Relaxed structures from a DFT study of these cases:
- the reaction Hf(C2H5)3* + F* + C2H6(g) → Hf(C2H5)4* + HF(g) at a top Hf atom (originally bonded to 5 F and 1 O) on amorphous HfO2 with 6.7 F per nm²
- the reaction Hf(C2H5)4* → Hf vacancy + Hf(C2H5)4(g) at a top Hf atom (originally bonded to 5 F and 1 O) on amorphous HfO2 with 6.7 F per nm²
- the reaction Hf* + 4 F* → Hf vacancy + HfF4(g) at a top Hf atom (originally bonded to 5 F and 1 O) on amorphous HfO2 with 6.7 F per nm²
- the reaction Hf* + 4 F* + 4 C2H6(g) → Hf vacancy + Hf(C2H5)4(g) + 4 HF(g) at a top Hf atom (originally bonded to 5 F and 1 O) on amorphous HfO2 with 6.7 F per nm²
- the reaction Hf(C2H5)3* + F* + Zn(C2H5)2(g) → Hf(C2H5)4* + ZnF(C2H5)(g) at a top Hf atom (originally bonded to 5 F and 1 O) on amorphous HfO2 with 6.7 F per nm²
- the reaction Hf* + 4 F* + 4 Zn(C2H5)2(g) → Hf vacancy + Hf(C2H5)4(g) + 4 ZnF(C2H5)(g) at a top Hf atom (originally bonded to 5 F and 1 O) on amorphous HfO2 with 6.7 F per nm²
- a top Hf atom (originally bonded to 5 F and 1 O) carrying 3 C2H5 (the surface has 3 F fewer) on amorphous HfO2 with 6.7 F per nm²
- a top Hf atom (originally bonded to 5 F and 1 O) carrying 4 C2H5 (the surface has 4 F fewer) on amorphous HfO2 with 6.7 F per nm²

They can include metastable forms and reference structures, such as a clean host or a free molecule. Learned potentials proposed many of the starting structures, and made any amorphous part.

A slab (C8F4H26Hf28O55), relaxed in r2SCAN+rVV10 with the first 49 atoms held:
121
Lattice="11.0452 0 0 -0.3012 10.8186 0 0 0 32.5" pbc="T T F"
H 3.936 6.808 6
O 4.147 7.473 6.655
H 0.503 1.544 7.021
H 2.618 3.776 7.005
O 1.034 0.885 7.479
O 1.971 3.436 7.627
H 6.892 8.544 7.691
O 1.544 9.102 7.869
O 9.528 8.735 8.066
Hf 3.057 7.979 8.209
H 4.377 10.627 8.22
O 2.018 6.307 8.3
O 4.565 9.685 8.312
O 6.901 8.257 8.61
Hf -0.088 9.996 8.559
O 10.165 4.413 8.75
Hf 2.333 1.742 8.914
O 4.261 1.958 8.916
Hf 1.026 4.792 8.981
H 6.879 6.044 8.958
O 9.872 0.572 9.287
O 6.962 5.309 9.578
O 7.571 2.533 9.751
Hf 8.725 8.243 9.782
O 1.72 0.124 9.932
Hf 5.617 9.168 10.042
O 1.548 3.061 10.13
Hf 8.717 4.309 10.109
O 3.958 7.954 10.117
Hf 5.618 2.347 10.356
O 9.403 6.454 10.389
O 10.53 9.066 10.431
O 5.564 0.263 10.567
Hf 8.797 1.012 10.78
O 7.66 9.826 10.836
O 0.983 5.385 10.872
O 5.046 4.194 10.951
O 6.887 7.56 10.973
O 9.74 2.813 11.216
Hf 6.206 5.764 11.69
O 1.466 8.172 11.661
Hf 0.733 10.249 11.7
Hf -0.152 6.857 11.828
Hf 0.517 3.438 11.92
O 7.726 4.499 11.956
O 4.279 2.079 12.061
O 6.846 1.814 12.203
Hf 3.387 7.977 12.179
O 5.192 9.052 12.168
O 9.948 0.187 12.268
O 4.164 6.143 12.345
O 0.985 1.5 12.353
O 10.295 5.044 12.607
O 2.766 10.19 12.59
Hf 5.17 0.323 12.651
Hf 4.027 3.968 12.795
O 9.41 8.097 12.811
Hf 7.388 8.687 12.757
O 2.043 4.119 13.204
O 6.773 6.865 13.438
O 6.695 10.443 13.524
Hf 7.378 3.182 13.605
O 5.766 4.391 13.622
O 0.409 9.904 13.723
O 0.418 6.839 13.944
Hf 10.737 1.067 13.995
O -0.047 3.141 14.238
O 8.804 1.782 14.323
O 2.975 8.091 14.26
O 3.785 2.764 14.535
O 4.436 0.138 14.551
Hf 10.279 5.122 14.588
O 8.297 4.734 14.718
Hf 2.217 10.113 14.748
Hf 10.122 8.62 14.769
O 7.932 8.709 14.904
O 1.54 1.19 15.039
O 6.409 1.892 14.969
Hf 1.908 3.301 15.128
Hf 7.823 0.225 15.177
Hf 7.481 6.573 15.309
O 3.343 5.287 15.441
Hf 1.882 6.822 15.407
O 9.55 10.542 15.377
O 9.495 6.817 15.622
H 5.904 8.418 15.558
O 0.83 4.991 15.841
O 0.942 8.639 15.846
Hf 4.635 1.647 15.896
H 4.484 7.66 15.881
C 5.524 7.642 16.223
F 3.386 0.014 16.657
F 5.271 3.549 16.662
F 6.537 0.163 16.753
F 2.885 2.66 16.869
Hf 4.679 5.541 16.895
H 7.728 3.375 17.089
H 2.753 7.895 17.131
H 9.144 4.42 17.197
C 7.244 5.478 17.389
H 1.916 6.352 17.54
C 8.14 4.25 17.595
H 7.817 6.375 17.713
C 2.858 6.938 17.691
C 5.64 8.142 17.669
H 6.662 8.462 17.884
H 4.974 8.982 17.874
H 6.501 5.438 18.208
H 5.414 7.375 18.429
H 8.267 4.002 18.652
H 4.609 2.582 18.886
H 3.216 4.597 19.012
C 4.307 4.739 18.989
C 2.699 7.422 19.142
H 1.852 8.107 19.244
H 6.058 3.458 19.358
C 4.97 3.441 19.46
H 3.586 7.951 19.49
H 4.495 5.522 19.735
H 2.534 6.581 19.813
H 4.748 3.221 20.51

A slab (C8F4H26Hf28O55), relaxed in r2SCAN+rVV10 with the first 49 atoms held:
121
Lattice="11.0452 0 0 -0.3012 10.8186 0 0 0 32.5" pbc="T T F"
H 3.936 6.808 6
O 4.147 7.473 6.655
H 0.503 1.544 7.021
H 2.618 3.776 7.005
O 1.034 0.885 7.479
O 1.971 3.436 7.627
H 6.892 8.544 7.691
O 1.544 9.102 7.869
O 9.528 8.735 8.066
Hf 3.057 7.979 8.209
H 4.377 10.627 8.22
O 2.018 6.307 8.3
O 4.565 9.685 8.312
O 6.901 8.257 8.61
Hf -0.088 9.996 8.559
O 10.165 4.413 8.75
Hf 2.333 1.742 8.914
O 4.261 1.958 8.916
Hf 1.026 4.792 8.981
H 6.879 6.044 8.958
O 9.872 0.572 9.287
O 6.962 5.309 9.578
O 7.571 2.533 9.751
Hf 8.725 8.243 9.782
O 1.72 0.124 9.932
Hf 5.617 9.168 10.042
O 1.548 3.061 10.13
Hf 8.717 4.309 10.109
O 3.958 7.954 10.117
Hf 5.618 2.347 10.356
O 9.403 6.454 10.389
O 10.53 9.066 10.431
O 5.564 0.263 10.567
Hf 8.797 1.012 10.78
O 7.66 9.826 10.836
O 0.983 5.385 10.872
O 5.046 4.194 10.951
O 6.887 7.56 10.973
O 9.74 2.813 11.216
Hf 6.206 5.764 11.69
O 1.466 8.172 11.661
Hf 0.733 10.249 11.7
Hf -0.152 6.857 11.828
Hf 0.517 3.438 11.92
O 7.726 4.499 11.956
O 4.279 2.079 12.061
O 6.846 1.814 12.203
Hf 3.387 7.977 12.179
O 5.192 9.052 12.168
O 9.975 0.193 12.252
O 4.17 6.149 12.341
O 1.02 1.505 12.366
O 10.296 5.045 12.613
O 2.789 10.202 12.589
Hf 5.154 0.323 12.696
Hf 4.013 3.981 12.785
O 9.412 8.094 12.794
Hf 7.374 8.698 12.759
O 2.027 4.159 13.192
O 6.765 6.877 13.448
Hf 7.396 3.181 13.609
O 5.772 4.364 13.608
O 6.633 10.419 13.578
O 0.414 9.896 13.678
O 0.425 6.858 13.945
Hf 10.767 1.077 13.989
O -0.033 3.143 14.244
O 2.989 8.107 14.235
O 8.848 1.785 14.276
O 3.755 2.835 14.515
Hf 10.291 5.131 14.592
Hf 2.203 10.093 14.642
O 4.346 0.201 14.692
O 8.303 4.75 14.721
Hf 10.147 8.605 14.745
O 7.987 8.724 14.877
O 1.573 1.16 15.088
O 6.5 1.866 15.083
Hf 1.903 3.301 15.122
Hf 7.933 0.199 15.189
Hf 7.506 6.604 15.318
O 9.639 10.538 15.346
O 3.4 5.413 15.441
Hf 1.91 6.829 15.419
O 9.522 6.825 15.628
H 5.997 8.527 15.609
O 0.859 5.013 15.828
O 0.99 8.698 15.811
Hf 4.711 1.835 15.947
H 4.534 7.793 15.852
C 5.562 7.75 16.237
F 5.31 3.727 16.637
F 2.862 2.82 16.869
Hf 4.698 5.698 16.929
F 7.258 0.036 16.991
H 2.695 7.986 17.129
H 7.767 3.477 17.158
H 9.181 4.53 17.221
F 4.328 0.593 17.39
C 7.282 5.591 17.412
C 8.181 4.368 17.635
H 1.896 6.432 17.552
H 7.846 6.494 17.735
C 2.831 7.037 17.692
C 5.638 8.217 17.697
H 4.998 9.078 17.896
H 6.659 8.496 17.956
H 6.528 5.548 18.221
H 5.354 7.445 18.439
H 8.323 4.147 18.696
H 4.738 2.739 18.918
H 3.259 4.706 19.013
C 4.345 4.888 19.017
C 2.667 7.527 19.141
H 1.797 8.181 19.245
H 6.13 3.674 19.442
C 5.04 3.612 19.501
H 3.537 8.092 19.474
H 4.485 5.674 19.769
H 2.539 6.685 19.819
H 4.793 3.384 20.543

A slab (C8F4H26Hf28O55), relaxed in r2SCAN+rVV10 with the first 49 atoms held:
121
Lattice="11.0452 0 0 -0.3012 10.8186 0 0 0 32.5" pbc="T T F"
H 3.936 6.808 6
O 4.147 7.473 6.655
H 0.503 1.544 7.021
H 2.618 3.776 7.005
O 1.034 0.885 7.479
O 1.971 3.436 7.627
H 6.892 8.544 7.691
O 1.544 9.102 7.869
O 9.528 8.735 8.066
Hf 3.057 7.979 8.209
H 4.377 10.627 8.22
O 2.018 6.307 8.3
O 4.565 9.685 8.312
O 6.901 8.257 8.61
Hf -0.088 9.996 8.559
O 10.165 4.413 8.75
Hf 2.333 1.742 8.914
O 4.261 1.958 8.916
Hf 1.026 4.792 8.981
H 6.879 6.044 8.958
O 9.872 0.572 9.287
O 6.962 5.309 9.578
O 7.571 2.533 9.751
Hf 8.725 8.243 9.782
O 1.72 0.124 9.932
Hf 5.617 9.168 10.042
O 1.548 3.061 10.13
Hf 8.717 4.309 10.109
O 3.958 7.954 10.117
Hf 5.618 2.347 10.356
O 9.403 6.454 10.389
O 10.53 9.066 10.431
O 5.564 0.263 10.567
Hf 8.797 1.012 10.78
O 7.66 9.826 10.836
O 0.983 5.385 10.872
O 5.046 4.194 10.951
O 6.887 7.56 10.973
O 9.74 2.813 11.216
Hf 6.206 5.764 11.69
O 1.466 8.172 11.661
Hf 0.733 10.249 11.7
Hf -0.152 6.857 11.828
Hf 0.517 3.438 11.92
O 7.726 4.499 11.956
O 4.279 2.079 12.061
O 6.846 1.814 12.203
Hf 3.387 7.977 12.179
O 5.192 9.052 12.168
O 9.949 0.187 12.268
O 4.163 6.142 12.346
O 0.986 1.501 12.352
O 10.293 5.043 12.603
O 2.767 10.19 12.589
Hf 5.167 0.321 12.651
Hf 4.025 3.97 12.792
O 9.409 8.096 12.81
Hf 7.387 8.689 12.757
O 2.042 4.126 13.207
O 6.766 6.867 13.44
O 6.691 10.445 13.524
Hf 7.376 3.178 13.607
O 5.765 4.388 13.621
O 0.411 9.905 13.722
O 0.418 6.837 13.94
Hf 10.739 1.068 13.995
O -0.046 3.142 14.237
O 8.804 1.782 14.322
O 2.979 8.092 14.259
O 3.784 2.775 14.538
O 4.434 0.144 14.55
Hf 10.278 5.121 14.584
O 8.297 4.733 14.717
Hf 2.217 10.115 14.748
Hf 10.125 8.619 14.767
O 7.931 8.711 14.902
O 1.542 1.191 15.038
O 6.41 1.896 14.99
Hf 1.906 3.307 15.133
Hf 7.828 0.22 15.178
Hf 7.482 6.568 15.306
Hf 1.887 6.815 15.401
O 9.555 10.541 15.376
O 3.343 5.293 15.475
O 9.493 6.816 15.616
H 5.966 8.412 15.621
O 0.823 4.991 15.841
O 0.944 8.637 15.843
Hf 4.625 1.657 15.895
H 4.495 7.708 15.868
C 5.519 7.64 16.249
F 3.39 0.019 16.659
F 5.239 3.541 16.712
F 6.568 0.129 16.76
F 2.87 2.661 16.875
Hf 4.69 5.573 16.942
H 7.689 3.364 17.012
H 2.723 7.867 17.124
H 9.123 4.356 17.266
C 7.247 5.47 17.37
H 1.93 6.291 17.525
C 8.087 4.204 17.583
H 7.856 6.344 17.69
C 2.838 6.92 17.7
C 5.61 8.098 17.71
H 4.956 8.945 17.921
H 6.633 8.386 17.961
H 6.511 5.467 18.195
H 5.345 7.32 18.451
H 8.125 3.908 18.636
H 4.913 3.792 19.021
C 4.489 4.804 19.082
C 2.611 7.425 19.132
H 3.409 4.639 19.213
H 1.688 8.007 19.209
H 3.425 8.069 19.463
H 2.543 6.591 19.829
C 5.066 5.466 20.338
H 6.159 5.516 20.294
H 4.713 6.488 20.484
H 4.819 4.915 21.252
